Relaxed structures: amorphous SiO2/HfO2 with an oxide layer of 50% B and 50% Ho

Each slab has the added oxide between SiO2 below and HfO2 above. Learned potentials melted, quenched and relaxed it. DFT then relaxed only its middle, for up to 12 steps.

A slab (B4Hf24Ho4O108Si24), relaxed in r2SCAN:
164
Lattice="10.5 0 0 0 10.5 0 0 0 29" pbc="T T F"
O 3.771 7.743 5.286
O 9.585 5.311 5.389
O 9.465 2.635 5.512
O 9.933 0.17 5.564
O 1.26 6.575 5.563
O 5.697 9.625 5.566
O 1.648 9.165 5.664
O 7.476 1.032 5.927
O 9.752 8.157 5.942
Si 2.315 7.725 5.982
Si 10.224 6.617 6.128
O 6.062 6.858 6.057
Si 5.131 8.196 6.073
Si 9.016 1.282 6.28
O 4.958 1.707 6.263
Si 9.757 3.975 6.318
Si 0.182 9.459 6.28
Si 6.038 0.501 6.389
O 5.662 4.224 6.631
O 0.708 3.971 7.035
Si 4.71 3.021 7.201
O 3.136 3.356 7.229
Si 5.891 5.716 7.231
O 7.777 8.64 7.353
O 8.655 4.036 7.506
O 2.402 7.455 7.592
O 4.741 8.423 7.644
O 9.818 6.382 7.699
O 6.136 0.165 7.949
O 9.345 1.273 7.901
O 0.458 9.829 7.856
Si 1.774 3.389 8.1
O 4.539 5.926 8.123
O 7.151 5.95 8.22
Si 8.667 5.42 8.34
Si 3.788 7.325 8.399
Si 7.172 9.517 8.419
O 1.317 1.88 8.531
Si 0.189 0.711 8.69
O 5.104 2.772 8.746
O 1.867 4.321 9.397
O 9.06 5.31 9.933
O 3.415 7.658 9.934
O 7.616 9.39 9.939
O 10.312 0.551 10.217
Si 4.862 2.321 10.286
O 3.249 2.329 10.538
O 5.402 0.82 10.606
Si 2.357 3.663 10.785
O 1.442 9.25 11.08
Si 2.807 8.374 11.261
O 5.462 3.361 11.396
Si 9.244 5.932 11.41
Si 7.963 8.853 11.443
O 3.308 4.791 11.455
O 8.241 7.245 11.549
Si 0.232 10.227 11.531
O 1.048 3.231 11.608
O 0.289 6.311 11.771
O 3.997 9.334 11.77
Si 5.239 10.372 11.918
O 9.35 9.499 11.985
O 6.604 9.402 12.187
Si 4.685 4.499 12.308
O 2.396 7.265 12.377
O 8.684 4.899 12.554
B 1.44 6.293 12.55
O 0.713 0.778 12.663
O 5.629 5.68 12.73
Si 0.588 2.378 12.915
O 9.534 2.712 13.183
O 5.128 0.659 13.288
B 8.567 3.666 13.268
O 1.632 5.373 13.549
O 3.991 3.841 13.723
O 1.567 2.828 14.121
O 7.5 3.592 14.071
Ho 7.219 5.955 14.186
Si 2.447 4.193 14.341
O 7.421 8.124 14.441
Ho 6.052 9.785 14.691
B 8.732 8.172 14.889
O 9.387 6.94 14.956
O 9.359 9.328 15.229
Ho 5.678 3.049 15.335
O 6.122 5.183 15.796
O 4.673 8.665 15.823
O 6.097 0.962 15.95
O 2.654 4.509 15.873
Ho 0.612 8.201 15.892
B 3.346 8.508 15.992
O 2.658 7.31 16.112
O 2.507 9.651 16.084
O 5.026 3.412 17.341
Hf 2.287 5.517 17.568
O 0.516 6.798 17.613
O 0.633 1.441 17.73
O 7.859 4.167 17.697
O 0.548 4.298 17.683
O 0.472 9.411 17.7
O 7.72 9.518 17.69
O 7.841 1.515 17.834
Hf 6.059 5.264 17.841
O 7.721 6.69 17.783
Hf 2.274 0.197 17.893
Hf 6.119 0.349 17.88
O 4.111 0.991 17.858
O 4.22 6.219 17.943
Hf 9.384 0.177 18.181
Hf 9.405 5.379 18.179
O 2.654 3.93 18.922
O 5.614 9.095 18.919
Hf 4.283 2.708 19.13
O 2.59 9.103 19.073
Hf 0.77 2.871 19.192
Hf 7.571 8.086 19.187
Hf 7.723 2.888 19.304
Hf 4.178 7.724 19.306
Hf 0.644 8.051 19.292
O 5.959 3.988 19.527
O 9.487 3.981 19.634
O 2.287 6.658 19.645
O 9.371 9.208 19.587
O 6.01 1.409 19.662
O 2.376 1.466 19.686
O 5.992 6.712 19.738
O 9.491 6.7 19.73
O 9.503 1.448 19.752
O 0.691 2.592 21.368
O 4.196 2.591 21.362
O 7.695 2.593 21.365
O 0.696 7.843 21.378
O 4.197 7.844 21.378
O 7.699 7.846 21.379
O 0.695 0.066 21.565
O 4.195 0.064 21.564
O 7.695 0.065 21.572
O 0.697 5.317 21.566
O 4.197 5.318 21.561
O 7.696 5.32 21.566
Hf 2.445 1.182 21.848
Hf 5.945 1.18 21.85
Hf 9.444 1.183 21.854
Hf 2.447 6.434 21.859
Hf 5.946 6.435 21.858
Hf 9.447 6.436 21.86
Hf 4.195 3.844 22.946
Hf 0.695 3.846 22.952
Hf 7.694 3.844 22.95
Hf 0.695 9.099 22.961
Hf 4.195 9.099 22.961
Hf 7.695 9.097 22.965
O 2.446 2.553 23.317
O 5.944 2.551 23.319
O 9.442 2.553 23.325
O 2.445 7.805 23.332
O 5.947 7.803 23.334
O 9.448 7.805 23.335
O 2.447 4.993 23.38
O 5.943 4.992 23.379
O 9.445 4.993 23.38
O 2.445 10.249 23.382
O 5.942 10.246 23.386
O 9.446 10.248 23.386

A slab (B4Hf24Ho4O108Si24), relaxed in r2SCAN:
164
Lattice="10.5 0 0 0 10.5 0 0 0 29" pbc="T T F"
O 0.125 0.099 5.327
O 0.422 7.996 5.385
O 2.744 9.601 5.534
O 8.546 9.056 5.631
O 8.246 1.367 5.752
Si 1.164 9.407 5.793
O 7.656 3.997 5.936
O 8.871 6.288 5.895
Si 9.131 0.048 6.034
Si 9.46 7.758 6.115
O 4.395 0.877 6.484
O 6.388 6.367 6.471
O 4.925 8.612 6.549
Si 7.792 2.586 6.742
Si 7.702 5.45 6.67
Si 3.871 9.848 6.719
O 3.899 6.18 7.192
Si 5.206 7.167 7.232
O 3.931 3.467 7.295
O 6.352 2.299 7.395
O 1.158 9.436 7.405
Si 4.771 2.083 7.527
O 9.299 10.493 7.664
O 9.624 7.905 7.75
O 8.867 2.793 7.953
Si 3.706 4.853 8.127
Si 10.282 9.322 8.211
O 7.91 5.144 8.276
O 3.472 9.816 8.307
O 2.251 5.004 8.826
O 5.641 7.363 8.797
O 4.45 1.598 9.04
Si 8.786 3.986 9.064
O 4.832 4.948 9.32
O 10.236 4.591 9.465
Si 3.712 0.251 9.578
O 10.315 9.261 9.831
Si 1.271 4.384 9.924
O 1.628 2.817 9.976
Si 5.364 6.339 9.996
O 2.225 0.414 10.218
O 8.176 3.32 10.409
O 4.737 10.08 10.648
O 6.735 6.251 10.838
Si 1.265 1.536 10.877
O 10.124 1.548 10.954
O 4.2 6.931 10.972
O 1.577 4.991 11.396
Si 10.016 9.069 11.427
Si 8.952 2.517 11.581
O 9.79 7.511 11.891
O 8.565 9.724 11.858
O 0.671 9.732 12.29
Si 4.804 10.182 12.258
O 1.771 1.706 12.409
Si 6.764 5.903 12.431
O 7.873 1.658 12.46
O 4.202 1.185 12.582
O 9.646 3.602 12.566
O 6.407 4.38 12.582
Si 4.167 7.228 12.567
O 3.369 3.458 12.727
Si 2.345 4.755 12.8
O 3.985 8.861 12.803
Si 7.854 0.101 13.005
B 3.006 2.038 13.037
O 6.26 10.217 12.979
O 8.148 6.332 13.07
B 9.172 7.146 13.054
O 3.056 6.177 13.185
O 5.618 6.823 13.175
Ho 5.515 2.905 13.643
O 1.237 4.341 13.958
Ho 1.516 10.435 14.044
Si 10.276 3.557 14.051
O 9.542 7.608 14.272
O 2.905 1.697 14.431
O 10.363 1.947 14.433
O 8.528 10.485 14.504
O 6.994 2.985 15.117
O 2.314 8.875 15.106
O 4.337 4.04 15.161
O 9.501 4.397 15.2
B 9.758 1.134 15.46
O 0.1 0.014 15.772
Hf 9.237 8.884 15.763
O 4.422 7.446 16.033
O 2.183 6.345 16.176
Si 2.859 7.87 16.187
Ho 2.899 2.726 16.317
Hf 4.546 5.499 16.411
O 9.173 1.761 16.532
Hf 0.236 5.669 16.523
Hf 7.935 3.464 16.628
O 0.913 3.691 16.753
O 0.049 7.787 16.894
O 7.857 8.615 17.079
O 6.241 4.816 17.302
O 8.877 5.31 17.459
O 3.389 4.445 17.64
O 2.668 8.506 17.736
O 4.061 1.693 17.849
B 0.545 2.918 17.826
O 1.299 1.758 17.931
O 7.143 2.016 17.922
O 0.767 5.535 18.5
O 10.07 3.228 18.75
O 9.662 9.789 18.739
Hf 0.658 8.447 18.811
O 5.808 8.506 18.823
Ho 8.967 1.31 19.025
Hf 7.796 8.548 19.035
O 4.415 6.296 19.119
Hf 5.703 1.499 19.153
Hf 2.728 1.388 19.342
Hf 6.021 4.988 19.303
Hf 2.634 5.215 19.299
Hf 9.312 5.251 19.394
O 9.653 7.286 19.443
Hf 3.989 8.521 19.365
O 4.346 0.032 19.657
O 7.247 0.046 19.801
O 5.087 3.279 19.783
O 7.676 3.831 19.753
O 7.316 6.562 19.797
O 1.774 10.149 19.784
O 2.148 3.333 19.889
O 2.085 7.163 19.891
O 3.36 1.633 21.464
O 8.612 1.635 21.476
O 3.36 5.14 21.469
O 8.612 5.137 21.477
O 3.36 8.633 21.466
O 8.613 8.631 21.476
O 0.833 1.633 21.662
O 6.085 1.634 21.666
O 0.831 5.137 21.657
O 6.086 5.135 21.666
O 0.83 8.631 21.662
O 6.084 8.635 21.669
Hf 1.949 3.386 21.944
Hf 1.951 6.884 21.949
Hf 1.948 10.382 21.946
Hf 7.202 3.384 21.957
Hf 7.202 6.886 21.96
Hf 7.2 10.385 21.958
Hf 4.611 1.633 23.051
Hf 9.868 1.633 23.057
Hf 4.614 5.135 23.054
Hf 9.868 5.134 23.058
Hf 4.61 8.634 23.055
Hf 9.866 8.632 23.06
O 3.318 3.385 23.418
O 8.572 3.384 23.431
O 3.316 6.893 23.427
O 8.57 6.89 23.437
O 3.317 10.386 23.419
O 8.573 10.386 23.429
O 0.515 3.387 23.473
O 5.759 3.384 23.478
O 0.514 6.88 23.48
O 5.758 6.883 23.482
O 0.516 10.381 23.479
O 5.759 10.385 23.482

A slab (B4Hf24Ho4O108Si24), relaxed in r2SCAN:
164
Lattice="10.5 0 0 0 10.5 0 0 0 29" pbc="T T F"
O 7.008 1.477 5.32
O 7.602 4.289 5.353
O 7.91 9.407 5.406
O 3.692 1.853 5.521
O 3.615 4.779 5.621
O 8.846 6.849 5.579
O 2.352 7.379 5.696
O 5.194 10.15 5.724
O 0.074 8.82 5.929
O 2.514 9.981 6.022
Si 6.789 10.482 5.965
Si 7.038 2.917 6.09
Si 9.007 8.393 6.131
Si 7.943 5.652 6.226
Si 3.836 0.393 6.274
Si 3.943 3.288 6.275
Si 2.973 6.073 6.443
Si 1.629 8.667 6.417
O 6.534 6.389 6.538
O 5.534 3.272 6.631
O 1.665 5.462 7.195
O 8.116 2.613 7.256
O 4.109 6.675 7.449
O 2.869 3.189 7.505
O 8.678 5.124 7.59
O 6.96 10.434 7.585
O 8.649 8.45 7.73
O 0.127 3.354 7.808
O 3.984 0.674 7.88
Si 5.672 6.67 7.869
Si 1.584 4.051 7.973
O 1.655 8.47 8.043
Si 9.042 3.619 8.104
Si 7.398 9.168 8.506
O 6.181 8.06 8.565
O 5.913 5.393 8.837
O 0.862 0.428 9.08
Si 1.342 9.431 9.331
Si 4.076 0.06 9.409
O 1.733 4.085 9.567
O 8.955 3.855 9.733
O 2.896 9.546 9.901
O 9.082 6.647 10.039
O 8.088 9.281 10
O 5.505 10.111 9.956
O 5.6 3.313 10.187
O 3.736 1.431 10.283
Ho 1.555 2.092 10.255
O 0.238 8.679 10.336
Si 5.858 4.893 10.358
Si 9.222 8.17 10.585
Si 8.824 5.177 10.719
Si 4.777 2.346 11.177
O 7.247 5.189 11.163
O 4.585 5.526 11.16
O 3.601 3.189 11.932
Ho 6.405 10.156 11.874
O 9.868 5.087 11.968
O 5.831 1.6 12.08
O 0.722 1.809 12.09
O 8.58 8.139 12.101
Si 3.593 4.784 12.218
O 2.068 5.291 12.185
Si 0.654 5.09 12.978
O 4.777 9.882 13.327
Si 0.604 2.111 13.647
O 4.279 4.935 13.673
Si 8.458 8.128 13.734
O 0.636 3.757 13.869
O 0.644 6.394 13.977
O 7.082 9.059 13.968
O 9.585 1.598 14.063
O 5.108 7.365 14.14
O 9.775 8.948 14.127
Si 5.454 8.918 14.396
O 1.789 1.456 14.528
O 8.238 6.773 14.535
B 1.664 7.09 14.583
Si 4.32 6.1 14.777
O 1.532 8.442 14.789
B 0.278 9.013 15.033
O 2.78 6.482 15.084
O 7.505 1.529 15.167
B 8.881 1.812 15.206
Ho 3.307 0.677 15.691
O 5.021 9.389 15.901
O 5.241 1.889 15.993
O 5.197 5.643 16.045
B 6.559 1.453 16.137
O 0.089 9.596 16.214
O 9.473 2.35 16.292
Ho 7.487 5.938 16.301
O 1.762 1.016 17.419
O 6.828 1.016 17.437
O 8.754 4.72 17.594
O 6.381 7.342 17.674
O 6.326 4.053 17.776
O 1.052 7.341 17.828
O 8.983 7.402 17.75
O 4.164 0.425 17.903
Hf 0.095 2.111 17.901
O 0.904 4.021 17.894
O 3.781 3.954 17.937
O 3.83 7.437 17.88
Hf 5.077 9.043 17.987
Hf 5.171 2.363 18.149
Hf 10.315 9.023 18.075
O 9.486 0.396 18.183
Hf 4.997 5.666 18.184
Hf 10.409 5.739 18.291
O 6.653 9.385 19.209
Hf 2.602 0.541 19.305
Hf 7.858 0.62 19.304
Hf 7.741 4.059 19.308
O 1.395 9.354 19.322
Hf 2.372 3.935 19.407
Hf 2.455 7.489 19.372
Hf 7.692 7.52 19.371
O 6.597 2.26 19.608
O 9.134 2.449 19.601
O 6.543 5.773 19.612
O 1.354 2.154 19.65
O 3.892 2.224 19.8
O 1.331 5.726 19.751
O 3.812 5.754 19.83
O 9.095 9.076 19.83
O 3.901 9.185 19.773
O 9.113 5.78 19.866
O 2.722 0.509 21.475
O 7.971 0.492 21.475
O 2.722 4.003 21.468
O 7.972 3.992 21.469
O 2.721 7.511 21.472
O 7.971 7.495 21.473
O 0.001 0.502 21.671
O 5.251 0.5 21.668
O 0.001 3.999 21.671
O 5.251 4 21.665
O 5.251 7.503 21.666
O 10.499 7.504 21.672
Hf 9.387 2.249 21.956
Hf 4.136 2.25 21.954
Hf 9.389 5.749 21.956
Hf 4.139 5.752 21.95
Hf 4.134 9.252 21.957
Hf 9.385 9.252 21.959
Hf 1.471 0.505 23.062
Hf 6.72 0.495 23.059
Hf 1.476 4.002 23.057
Hf 6.724 3.995 23.055
Hf 1.474 7.505 23.059
Hf 6.722 7.495 23.058
O 8.016 2.243 23.427
O 2.769 2.258 23.43
O 8.021 5.739 23.428
O 2.772 5.755 23.423
O 8.016 9.24 23.433
O 2.767 9.256 23.432
O 5.575 2.248 23.482
O 0.326 2.254 23.487
O 5.578 5.748 23.479
O 0.331 5.754 23.482
O 5.574 9.248 23.485
O 0.324 9.257 23.488

A slab (B4Hf24Ho4O108Si24), relaxed in r2SCAN:
164
Lattice="10.5 0 0 0 10.5 0 0 0 29" pbc="T T F"
O 0.666 5.363 5.195
O 9.705 2.914 5.277
O 4.953 0.424 5.636
O 2.442 7.147 5.565
O 10.183 0.298 5.704
O 7.594 1.298 5.715
O 0.193 8.203 5.801
O 2.316 9.972 5.802
Si 10.303 4.247 6.011
O 4.221 5.457 6.043
Si 0.956 6.766 6.018
Si 9.18 1.547 6.053
O 5.508 2.968 6.171
Si 6.073 1.426 6.318
O 6.653 5.391 6.308
O 4.506 8.368 6.263
Si 0.749 9.684 6.267
Si 3.874 9.891 6.338
O 9.153 5.271 6.469
Si 3.725 6.947 6.501
Si 5.353 4.503 6.688
O 0.578 3.699 7.332
Si 7.882 5.614 7.314
O 0.909 6.389 7.617
O 9.308 1.839 7.652
O 6.154 0.969 7.883
O 0.769 9.697 7.9
O 3.804 10.355 7.902
O 7.91 7.113 7.964
O 3.369 6.848 8.097
O 5.13 4.514 8.309
Si 10.492 2.656 8.427
O 7.689 4.542 8.535
O 1.204 1.643 8.805
Si 2.011 6.292 8.803
Si 4.909 0.551 8.852
Si 0.948 0.089 9.212
Si 6.329 4.718 9.383
O 2.288 4.835 9.49
O 4.395 1.939 9.551
Si 7.753 7.075 9.67
O 9.92 3.298 9.773
O 6.364 6.243 9.932
O 1.458 7.201 10.018
O 10.102 0.022 10.145
O 5.255 10.11 10.114
O 9.036 6.228 10.221
O 2.101 10.032 10.183
O 6.351 3.575 10.488
O 7.685 8.365 10.672
Si 5.043 2.708 10.843
Si 2.522 4.333 11.033
Si 10.404 3.182 11.31
O 1.518 3.108 11.36
O 3.983 3.794 11.362
Si 1.498 7.007 11.627
Si 5.103 0.052 11.696
Si 9.949 0.325 11.722
Si 9.309 5.931 11.798
Si 2.234 9.799 11.776
O 5.543 1.595 11.888
O 9.779 1.89 12.024
O 2.236 5.617 11.991
O 9.961 4.491 12.084
O 3.572 0.029 12.202
O 10.494 6.99 12.247
O 2.344 8.25 12.187
Si 7.55 8.94 12.216
O 6.087 9.56 12.447
O 8.7 10.089 12.357
O 0.855 10.38 12.516
O 7.94 5.947 12.596
O 7.772 8.072 13.549
B 7.791 6.597 13.867
O 6.669 6.207 14.683
O 8.913 6.413 14.814
O 4.155 9.861 14.773
O 1.264 8.228 14.891
O 7.128 3.1 15.145
Ho 0.553 10.306 15.108
Ho 0.528 6.197 15.396
B 5.321 9.591 15.383
O 10.251 2.009 15.526
O 6.521 10.275 15.526
O 1.298 3.991 15.646
B 0.102 3.317 15.747
Hf 7.58 4.81 15.849
Hf 3.128 8.3 15.786
Ho 7.473 8.186 15.919
O 2.719 6.208 16.013
O 5.318 8.288 15.964
Ho 7.928 1.441 16.138
O 9.565 4.248 16.089
O 9.244 9.887 16.163
O 2.147 10.207 16.426
Hf 2.335 4.893 17.494
O 7.904 5.995 17.563
O 0.408 6.051 17.609
O 3.132 8.155 17.706
O 7.778 3.397 17.8
O 3.885 3.736 17.84
O 7.735 8.563 18.004
O 0.728 3.588 18.142
O 0.543 8.626 18.054
O 8.137 0.881 18.321
Hf 9.43 4.675 18.287
Hf 9.348 9.775 18.295
Hf 2.21 9.988 18.4
O 0.359 0.562 18.842
O 4.285 9.767 18.873
O 2.695 1.313 19.165
O 2.513 6.202 19.205
O 5.737 6.63 19.34
O 5.709 1.061 19.478
Hf 7.483 2.356 19.518
Hf 4.151 2.702 19.491
Hf 7.612 7.249 19.464
Hf 0.682 7.251 19.475
Hf 4.059 7.625 19.457
B 5.403 10.215 19.475
Hf 0.903 2.31 19.626
O 9.399 6.108 19.741
O 9.37 3.267 19.953
O 5.934 3.556 20.05
O 9.346 8.71 20.043
O 2.436 3.594 20.149
O 2.225 8.705 20.09
O 6.072 9.165 20.098
O 0.641 2.342 21.708
O 4.144 2.34 21.703
O 7.643 2.344 21.702
O 0.65 7.593 21.689
O 4.144 7.591 21.7
O 7.643 7.593 21.693
O 0.649 4.867 21.892
O 4.147 4.867 21.893
O 7.647 4.871 21.891
O 0.647 10.122 21.886
O 4.149 10.118 21.899
O 7.645 10.121 21.893
Hf 2.397 3.752 22.186
Hf 5.897 3.753 22.182
Hf 9.396 3.755 22.187
Hf 2.396 9.004 22.178
Hf 5.897 9.005 22.184
Hf 9.397 9.008 22.172
Hf 0.646 1.087 23.288
Hf 4.147 1.09 23.288
Hf 7.647 1.092 23.286
Hf 0.65 6.344 23.276
Hf 4.148 6.338 23.283
Hf 7.648 6.343 23.278
O 9.398 7.639 23.643
O 2.396 2.384 23.662
O 5.894 2.385 23.657
O 9.39 2.388 23.664
O 2.399 5.194 23.708
O 5.898 5.192 23.706
O 9.399 5.199 23.706
O 2.391 7.636 23.653
O 5.9 7.633 23.656
O 2.393 10.442 23.707
O 5.899 10.442 23.714
O 9.399 10.444 23.704

A slab (B4Hf24Ho4O108Si24), relaxed in r2SCAN:
164
Lattice="10.5 0 0 0 10.5 0 0 0 29" pbc="T T F"
O 9.567 7.525 5.139
O 6.724 8.22 5.117
O 1.742 6.793 5.595
O 4.538 7.1 5.638
Si 8.147 7.855 5.907
Si 0.199 6.823 6.117
Si 5.357 8.448 6.056
O 7.968 3.675 6.287
O 10.166 5.298 6.367
Si 3.17 6.574 6.367
O 4.016 9.436 6.398
O 6.979 1.038 6.58
O 5.403 3.307 6.567
O 3.407 5.007 6.618
O 8.493 9.266 6.689
O 7.877 6.436 6.751
Si 6.842 2.643 6.915
Si 8.683 5.002 6.973
O 6.141 8.973 7.413
Si 7.304 10.127 7.4
Si 4.506 4.257 7.534
O 0.11 7.643 7.519
O 3.148 7.397 7.771
Si 3.329 9.028 7.846
O 1.824 9.548 8.096
O 5.345 5.358 8.447
O 6.963 2.756 8.525
O 3.683 3.305 8.545
O 8.854 4.557 8.546
Si 0.592 8.653 8.683
O 7.638 0.006 8.927
O 9.391 1.949 9.173
O 4.172 9.455 9.162
O 10.077 9.801 9.166
Si 8.348 3.184 9.285
Si 9.032 0.42 9.652
Si 3.572 2.795 10.048
Si 5.444 5.959 9.98
O 0.948 7.762 9.976
O 5.597 7.568 10.087
O 3.017 1.314 10.506
Si 4.61 8.759 10.549
O 5.074 2.886 10.681
O 6.704 5.323 10.681
O 8.135 3.253 10.858
O 2.567 3.715 10.943
O 4.155 5.632 10.893
O 8.84 0.381 11.234
O 3.251 8.162 11.19
Si 1.764 7.619 11.354
O 1.696 6.024 11.734
Si 7.378 4.342 11.777
Si 2.971 5.03 11.792
O 5.211 9.723 11.753
B 5.205 2.825 12.044
Si 2.849 1.37 12.132
O 1.415 1.959 12.549
O 8.644 8.56 12.531
O 6.229 3.476 12.641
O 8.417 5.179 12.589
O 1.014 8.228 12.62
O 4.178 2.171 12.749
Si 8.738 10.136 12.674
O 3.002 10.425 12.917
Ho 9.649 6.805 13.07
O 3.322 4.742 13.336
Si 4.555 9.87 13.26
O 10.212 0.098 13.414
O 7.662 0.333 13.624
Si 0.39 1.567 13.754
O 4.382 8.33 13.794
O 9.761 2.714 13.874
B 4.08 4.656 14.517
Ho 1.256 9.256 14.475
O 4.998 0.268 14.559
O 5.212 5.426 14.572
O 9.487 5.32 14.912
O 1.382 1.06 14.951
O 7.209 6.645 15.02
O 10.238 7.883 14.959
Si 9.334 3.712 15.126
B 5.905 6.458 15.143
B 4.205 8.139 15.149
O 3.704 3.817 15.522
Ho 7.053 0.557 15.561
Ho 3.361 1.65 15.762
O 7.881 3.219 15.773
O 3.166 8.772 15.78
O 5.059 7.375 15.88
O 0.007 3.307 16.147
Hf 8.906 6.949 16.139
O 7.631 9.022 16.17
O 5.293 2.283 17.289
O 2.717 0.265 17.426
O 2.272 2.655 17.543
O 7.838 5.812 17.496
O 10.293 5.961 17.508
O 8.449 0.77 17.58
Hf 7.175 3.853 17.595
O 5.481 5.017 17.729
O 5.643 10.058 17.729
O 2.307 5.186 17.75
O 9.581 8.538 17.828
Hf 3.784 9.119 17.841
Hf 0.587 3.926 17.869
Hf 3.866 3.865 18.043
Hf 7.679 9.342 18.098
O 1.818 8.285 18.174
O 9.042 3.683 18.456
Si 0.368 8.695 18.807
O 4.061 7.463 18.958
Hf 5.517 1.14 19.164
Hf 2.159 1.216 19.15
O 0.394 2.212 19.19
O 6.997 2.529 19.231
Hf 9.125 5.998 19.188
O 7.258 7.677 19.195
Hf 8.882 1.703 19.29
Hf 5.766 6.335 19.288
Hf 2.117 6.449 19.273
O 3.864 2.349 19.495
O 0.471 10.133 19.561
O 3.799 10.232 19.663
O 7.352 0.029 19.769
O 0.464 4.981 19.754
O 3.844 5.067 19.755
O 7.3 5.055 19.794
O 0.219 7.45 19.819
O 2.088 0.957 21.373
O 5.6 0.958 21.37
O 9.093 0.964 21.37
O 2.096 6.207 21.365
O 5.591 6.209 21.367
O 9.092 6.212 21.365
O 2.094 3.677 21.561
O 5.593 3.679 21.557
O 9.093 3.684 21.565
O 2.091 8.929 21.562
O 5.592 8.931 21.567
O 9.092 8.934 21.561
Hf 0.344 4.796 21.848
Hf 3.843 4.795 21.848
Hf 7.342 4.798 21.848
Hf 0.342 10.049 21.854
Hf 3.842 10.044 21.853
Hf 7.342 10.05 21.855
Hf 9.091 7.462 22.95
Hf 2.092 2.21 22.956
Hf 5.594 2.212 22.952
Hf 9.092 2.211 22.956
Hf 2.091 7.457 22.951
Hf 5.591 7.458 22.954
O 0.34 0.916 23.331
O 3.845 0.915 23.322
O 7.346 0.917 23.33
O 0.345 6.165 23.319
O 3.843 6.163 23.323
O 7.341 6.166 23.322
O 0.344 3.359 23.379
O 3.843 3.357 23.378
O 7.34 3.36 23.377
O 0.34 8.607 23.378
O 3.839 8.605 23.381
O 7.342 8.608 23.38

A slab (B4Hf24Ho4O108Si24), relaxed in r2SCAN:
164
Lattice="10.5 0 0 0 10.5 0 0 0 29" pbc="T T F"
O 8.241 4.316 5.239
O 5.349 4.508 5.372
O 0.232 5.026 5.359
O 10.277 2.437 5.761
O 2.716 5.594 5.772
O 0.695 7.567 5.829
Si 9.689 3.949 5.945
O 0.072 10.287 6.007
Si 6.854 4.629 6.054
O 8.18 1.117 6.201
Si 1.188 6.043 6.176
O 2.595 9.152 6.188
Si 3.985 4.705 6.298
O 5.634 1.477 6.421
O 3.477 3.138 6.536
Si 0.996 9.025 6.496
Si 9.772 1.103 6.559
O 6.851 6.189 6.564
O 5.046 8.304 7
Si 7.044 1.832 7.116
Si 4.295 1.884 7.233
O 6.988 3.467 7.206
Si 3.743 9.258 7.337
O 4.532 5.652 7.548
Si 5.669 6.847 7.503
O 3.729 0.395 7.551
O 9.613 4.097 7.572
O 0.929 5.877 7.787
O 0.747 9.041 8.106
O 9.845 1.242 8.211
O 7.288 1.22 8.612
O 4.702 2.615 8.618
Si 10.188 5.199 8.611
O 3.22 8.6 8.73
O 8.946 6.193 8.895
O 6.398 7.083 8.928
Si 8.704 1.308 9.37
Si 1.717 8.965 9.418
O 2.546 2.493 9.809
Si 3.866 3.415 9.766
Si 7.565 6.272 9.793
O 0.268 4.462 9.911
O 3.602 4.961 9.85
O 8.777 2.746 10.098
O 1.779 10.436 10.133
O 8.759 0.083 10.4
O 1.554 7.783 10.446
O 6.88 4.906 10.489
Si 1.868 1.394 10.781
Si 10.055 3.373 10.891
Ho 3.421 6.852 10.911
O 8.027 7.206 10.998
O 0.452 2.029 11.186
O 4.691 3.217 11.344
O 6.583 9.82 11.727
Si 6.01 4.426 11.809
Si 8.158 10.352 11.895
O 2.839 1.446 12.11
O 9.642 4.08 12.233
O 4.661 8.371 12.151
O 5.081 5.63 12.274
B 5.95 8.739 12.25
Si 8.272 7.664 12.51
O 8.981 9.092 12.525
Si 3.547 2.789 12.639
O 8.299 1.102 12.824
O 2.475 4.003 12.869
O 2.724 6.644 12.976
O 6.683 3.69 13.087
O 6.717 7.82 13.062
O 9.098 6.615 13.348
Ho 8.876 2.868 13.75
Si 2.213 5.354 13.773
O 4.4 2.564 13.949
Ho 4.785 6.909 14.017
O 0.739 5.544 14.385
Si 9.723 5.972 14.666
O 0.158 2.721 15.026
O 6.931 9.56 15.021
Hf 5.806 3.311 15.114
O 8.77 4.722 15.108
O 3.24 5.354 15.053
O 6.029 5.342 15.308
O 7.356 2.095 15.355
B 5.645 9.607 15.444
O 5.126 0.376 15.657
O 1.947 0.595 15.687
O 4.931 8.449 15.754
O 9.687 10.284 15.922
O 9.436 6.917 15.955
Hf 7.788 0.372 16.245
B 0.553 2.85 16.253
Si 0.575 0.349 16.516
Hf 3.58 1.155 16.641
O 4.281 3.157 16.574
Hf 7.567 5.504 16.58
O 1.344 3.784 16.922
Hf 3.135 4.891 17.07
O 0.293 1.821 17.225
O 6.966 3.763 17.343
O 6.601 9.732 17.638
O 1.582 6.493 17.652
O 6.746 6.913 17.714
O 0.982 9.779 17.686
Ho 10.351 7.842 17.754
O 3.8 10.019 17.811
O 4.129 6.408 17.913
Hf 4.964 8.294 17.943
O 8.25 1.095 18.187
O 9.115 5.846 18.395
O 2.759 1.6 18.468
O 9.46 3.507 18.721
B 9.816 4.795 18.936
Hf 1.291 2.894 18.953
O 2.779 4.437 19.043
Hf 7.459 2.975 19.117
O 8.693 8.467 19.123
Hf 2.244 10.059 19.269
Hf 2.426 6.602 19.436
O 3.434 8.328 19.419
Hf 7.48 10.137 19.357
Hf 7.569 6.79 19.541
O 0.438 4.952 19.706
O 0.966 8.196 19.727
O 0.774 1.156 19.824
O 6.323 1.375 19.77
O 6.893 4.831 19.798
O 6.121 8.332 19.763
O 4.237 3.067 21.355
O 9.486 3.06 21.356
O 4.235 6.562 21.355
O 9.485 6.564 21.355
O 4.234 10.06 21.354
O 9.485 10.063 21.356
O 1.516 3.062 21.551
O 6.764 3.062 21.553
O 1.514 6.558 21.552
O 6.764 6.563 21.55
O 1.512 10.06 21.552
O 6.765 10.063 21.552
Hf 0.401 1.312 21.838
Hf 5.653 1.311 21.836
Hf 0.401 4.809 21.838
Hf 5.65 4.813 21.838
Hf 0.4 8.309 21.837
Hf 5.65 8.313 21.837
Hf 2.988 3.061 22.941
Hf 8.238 3.061 22.942
Hf 2.988 6.559 22.942
Hf 8.236 6.562 22.94
Hf 2.987 10.06 22.939
Hf 8.239 10.062 22.943
O 4.285 1.313 23.307
O 9.535 1.315 23.313
O 4.284 4.815 23.314
O 9.532 4.812 23.31
O 4.285 8.311 23.312
O 9.536 8.312 23.314
O 1.843 1.311 23.364
O 7.092 1.311 23.367
O 1.841 4.81 23.368
O 7.091 4.813 23.365
O 1.844 8.31 23.362
O 7.093 8.314 23.364
